Relaxed surfaces of Cd2Ga2Te5 (C2)

Miller indices refer to the conventional cell with roughly a = 13.8 Å, b = 6.2 Å, c = 9.7 Å, beta = 135.0°. A slab's termination, or an adsorbate's site, needn't be the most stable one. Unless it was free, the lattice is the bulk crystal's, which may come from another functional.

A (001) slab with O added as an adsorbate (4 Cd, 4 Ga, 1 O and 10 Te atoms), relaxed in r2SCAN+rVV10 with the first 13 atoms held:
19
Lattice="6.2041 0 0 -3.1021 6.7632 0 0 0 26.8921" pbc="T T F"
Te 1.607 5.109 5.753
Cd 0.299 3.138 7.076
Te 1.595 0.659 7.19
Ga 2.813 5.688 7.9
Te 4.31 3.558 8.772
Ga 2.891 1.347 9.373
Te 1.601 6.367 10.142
Cd 0.006 4.157 10.905
Te 1.384 1.792 11.434
Te -1.718 4.971 12.958
Cd 3.109 2.606 13.487
Te 4.703 0.396 14.25
Ga -0.211 5.416 15.019
Te 1.414 3.254 15.719
O 4.753 1.281 16.016
Ga 0.073 1.286 17.093
Te -1.328 6.046 17.277
Cd 3.692 3.333 17.388
Te -0.917 2.139 19.249

A (001) slab with O added as an adsorbate (4 Cd, 4 Ga, 1 O and 10 Te atoms), relaxed in r2SCAN+rVV10 with the first 13 atoms held:
19
Lattice="6.2041 0 0 -3.1021 6.7632 0 0 0 26.8921" pbc="T T F"
Te 1.607 5.109 5.753
Cd 0.299 3.138 7.076
Te 1.595 0.659 7.19
Ga 2.813 5.688 7.9
Te 4.31 3.558 8.772
Ga 2.891 1.347 9.373
Te 1.601 6.367 10.142
Cd 0.006 4.157 10.905
Te 1.384 1.792 11.434
Te -1.718 4.971 12.958
Cd 3.109 2.606 13.487
Te 4.703 0.396 14.25
Ga -0.211 5.416 15.019
Te 0.907 3.019 15.417
Ga 5.783 0.506 16.58
O 3.169 5.488 16.973
Cd 3.004 3.358 17.108
Te -1.091 6.3 17.439
Te 4.337 1.431 18.49

A (001) slab with O added as an adsorbate (4 Cd, 4 Ga, 1 O and 10 Te atoms), relaxed in r2SCAN+rVV10 with the first 13 atoms held:
19
Lattice="6.2041 0 0 -3.1021 6.7632 0 0 0 26.8921" pbc="T T F"
Te 1.607 5.109 5.753
Cd 0.299 3.138 7.076
Te 1.595 0.659 7.19
Ga 2.813 5.688 7.9
Te 4.31 3.558 8.772
Ga 2.891 1.347 9.373
Te 1.601 6.367 10.142
Cd 0.006 4.157 10.905
Te 1.384 1.792 11.434
Te -1.718 4.971 12.958
Cd 3.109 2.606 13.487
Te 4.703 0.396 14.25
Ga -0.211 5.416 15.019
Te 1.172 3.209 15.576
Ga -0.228 1.03 16.481
Te -1.371 6.142 17.257
Cd 3.187 3.977 17.381
O 3.148 2.096 18.281
Te 4.864 1.311 18.758

A (001) slab with S added as an adsorbate (4 Cd, 4 Ga, 1 S and 10 Te atoms), relaxed in r2SCAN+rVV10 with the first 13 atoms held:
19
Lattice="6.2041 0 0 -3.1021 6.7632 0 0 0 26.8921" pbc="T T F"
Te 1.607 5.109 5.753
Cd 0.299 3.138 7.076
Te 1.595 0.659 7.19
Ga 2.813 5.688 7.9
Te 4.31 3.558 8.772
Ga 2.891 1.347 9.373
Te 1.601 6.367 10.142
Cd 0.006 4.157 10.905
Te 1.384 1.792 11.434
Te -1.718 4.971 12.958
Cd 3.109 2.606 13.487
Te 4.703 0.396 14.25
Ga -0.211 5.416 15.019
Te 1.29 3.24 15.518
Ga -0.126 1.154 16.364
Te -1.547 6.077 17.227
Cd 2.864 3.716 17.865
Te 5.188 2.129 18.689
S 0.652 3.773 19.22

A (001) slab with S added as an adsorbate (4 Cd, 4 Ga, 1 S and 10 Te atoms), relaxed in r2SCAN+rVV10 with the first 13 atoms held:
19
Lattice="6.2041 0 0 -3.1021 6.7632 0 0 0 26.8921" pbc="T T F"
Te 1.607 5.109 5.753
Cd 0.299 3.138 7.076
Te 1.595 0.659 7.19
Ga 2.813 5.688 7.9
Te 4.31 3.558 8.772
Ga 2.891 1.347 9.373
Te 1.601 6.367 10.142
Cd 0.006 4.157 10.905
Te 1.384 1.792 11.434
Te -1.718 4.971 12.958
Cd 3.109 2.606 13.487
Te 4.703 0.396 14.25
Ga -0.211 5.416 15.019
Te 1.053 3.177 15.593
Ga 5.538 0.003 16.769
Te -1.186 6.393 17.206
S 1.881 4.49 17.458
Cd 4.383 3.723 17.797
Te 5.021 1.366 18.888

A (001) slab with S added as an adsorbate (4 Cd, 4 Ga, 1 S and 10 Te atoms), relaxed in r2SCAN+rVV10 with the first 13 atoms held:
19
Lattice="6.2041 0 0 -3.1021 6.7632 0 0 0 26.8921" pbc="T T F"
Te 1.607 5.109 5.753
Cd 0.299 3.138 7.076
Te 1.595 0.659 7.19
Ga 2.813 5.688 7.9
Te 4.31 3.558 8.772
Ga 2.891 1.347 9.373
Te 1.601 6.367 10.142
Cd 0.006 4.157 10.905
Te 1.384 1.792 11.434
Te -1.718 4.971 12.958
Cd 3.109 2.606 13.487
Te 4.703 0.396 14.25
Ga -0.211 5.416 15.019
Te 1.116 3.144 15.52
Ga 5.578 0.44 16.696
Cd 3.221 3.595 17.171
Te -1.493 6.015 17.214
S 1.437 6.517 18.617
Te 5.016 2.151 18.728

A (001) slab (4 Cd, 4 Ga and 10 Te atoms), relaxed in r2SCAN+rVV10 with the first 13 atoms held:
18
Lattice="6.2041 0 0 -3.1021 6.7632 0 0 0 26.8921" pbc="T T F"
Te 1.607 5.109 5.753
Cd 0.299 3.138 7.076
Te 1.595 0.659 7.19
Ga 2.813 5.688 7.9
Te 4.31 3.558 8.772
Ga 2.891 1.347 9.373
Te 1.601 6.367 10.142
Cd 0.006 4.157 10.905
Te 1.384 1.792 11.434
Te -1.718 4.971 12.958
Cd 3.109 2.606 13.487
Te 4.703 0.396 14.25
Ga -0.211 5.416 15.019
Te 1.209 3.205 15.621
Ga -0.287 1.076 16.491
Te -1.508 6.103 17.202
Cd 3.407 3.621 17.315
Te 4.711 1.649 18.639
